Relaxed structures: I4/mmm In(101) on Fd-3m LiGa(111)

7 cells of In(101) on 4 of LiGa(111), with [12-1] along [10-1]; the film is strained by −0.8% and −1.4% in the plane and +2.0% along its normal. The learned potential PET-MAD placed the film on the substrate, for up to three pairs of terminations. DFT then relaxed up to 6 Å on each side of the interface, with the rest of the substrate held and the rest of the film rigid, and the same atoms of each slab alone.

The interface (Ga32In35Li32), relaxed in r2SCAN+rVV10:
99
Lattice="8.682 0 0 -4.341 7.5188 0 0 0 40.32" pbc="T T F"
Li 4.338 0.001 6.848
Li 8.679 0.001 6.848
Li 2.167 3.76 6.848
Li 6.508 3.76 6.848
Ga 2.169 1.25 7.89
Ga 6.51 1.25 7.89
Ga -0.001 5.01 7.89
Ga 4.34 5.01 7.89
Ga 0 2.504 8.604
Ga 4.341 2.504 8.604
Ga -2.17 6.263 8.604
Ga 2.171 6.263 8.604
Li 2.168 3.758 9.582
Li 6.509 3.758 9.582
Li -0.003 7.517 9.582
Li 4.338 7.517 9.582
Li 2.166 1.25 10.535
Li 6.507 1.25 10.535
Li -0.005 5.01 10.535
Li 4.336 5.01 10.535
Ga -0.001 2.504 11.413
Ga 4.34 2.504 11.413
Ga -2.171 6.263 11.413
Ga 2.17 6.263 11.413
Ga 0 0 12.3
Ga 4.341 0 12.3
Ga -2.171 3.759 12.3
Ga 2.171 3.759 12.3
Li 2.171 1.253 13.186
Li 6.511 1.253 13.186
Li 0 5.013 13.186
Li 4.341 5.013 13.186
Li 0 2.506 14.072
Li 4.341 2.506 14.072
Li -2.17 6.266 14.072
Li 2.171 6.266 14.072
Ga 0 0 14.958
Ga 4.341 0 14.958
Ga -2.171 3.759 14.958
Ga 2.171 3.759 14.958
Ga 2.192 1.235 15.85
Ga 6.535 1.242 15.846
Ga 0.018 5.001 15.876
Ga 4.372 5 15.866
Li 0.018 2.496 16.709
Li 4.347 2.495 16.711
Li -2.163 6.263 16.742
Li 2.182 6.266 16.704
Li 6.515 3.743 17.728
Li -4.338 7.513 17.724
Li -0.006 7.51 17.72
Li 2.174 3.778 17.756
Ga 6.49 1.243 18.593
Ga 2.159 1.266 18.591
Ga 4.359 5.02 18.642
Ga -0.036 5.018 18.662
Ga -0.011 2.482 19.331
Ga 4.348 2.498 19.319
Ga 2.179 6.232 19.327
Ga -2.168 6.307 19.43
Li -2.162 3.808 20.518
Li 0.049 7.436 20.463
Li 4.312 7.417 20.481
Li 2.142 3.72 20.56
In -0.152 2.272 22.117
In 4.461 2.337 22.064
In 2.204 6.352 22.146
In 2.243 0.325 22.338
In 4.976 5.246 22.708
In -0.553 5.169 22.76
In 2.209 3.648 23.606
In 6.419 1.187 23.933
In 1.141 0.034 25.272
In -0.058 2.825 25.349
In 2.847 6.025 25.312
In 3.818 1.917 25.359
In 5.887 4.266 25.421
In -0.205 6.33 25.466
In 4.633 0.738 28.027
In 1.532 1.812 28.027
In -1.568 2.886 28.027
In 4.013 3.961 28.027
In 0.912 5.035 28.027
In -2.189 6.109 28.027
In 3.393 7.183 28.027
In 2.762 0.385 30.702
In -0.339 1.459 30.702
In 5.242 2.533 30.702
In 2.142 3.607 30.702
In -0.959 4.682 30.702
In 4.622 5.756 30.702
In 1.521 6.83 30.702
In 0.899 0.04 33.428
In 6.481 1.114 33.428
In 3.38 2.188 33.428
In 0.279 3.262 33.428
In 5.86 4.336 33.428
In 2.76 5.41 33.428
In -0.341 6.485 33.428

The strained slab of I4/mmm In(101) alone (In35), relaxed in r2SCAN+rVV10:
35
Lattice="8.682 0 0 -4.341 7.5188 0 0 0 24" pbc="T T F"
In 3.059 0.172 6.648
In -0.042 1.246 6.648
In 5.54 2.32 6.648
In 2.439 3.394 6.648
In -0.662 4.468 6.648
In 4.92 5.542 6.648
In 1.819 6.616 6.648
In 6.662 0.983 9.33
In 3.562 2.057 9.33
In 0.461 3.131 9.33
In 6.042 4.205 9.33
In 2.941 5.279 9.33
In -0.159 6.354 9.33
In -3.26 7.428 9.33
In 4.748 0.67 11.992
In 1.647 1.745 11.992
In -1.454 2.819 11.992
In 4.127 3.893 11.992
In 1.027 4.967 11.992
In -2.074 6.041 11.992
In 3.507 7.115 11.992
In 2.876 0.317 14.667
In -0.224 1.391 14.667
In 5.357 2.466 14.667
In 2.256 3.54 14.667
In -0.845 4.614 14.667
In 4.737 5.688 14.667
In 1.636 6.762 14.667
In 6.595 1.046 17.394
In 3.494 2.121 17.394
In 0.394 3.195 17.394
In 5.975 4.269 17.394
In 2.874 5.343 17.394
In -0.226 6.417 17.394
In -3.327 7.491 17.394
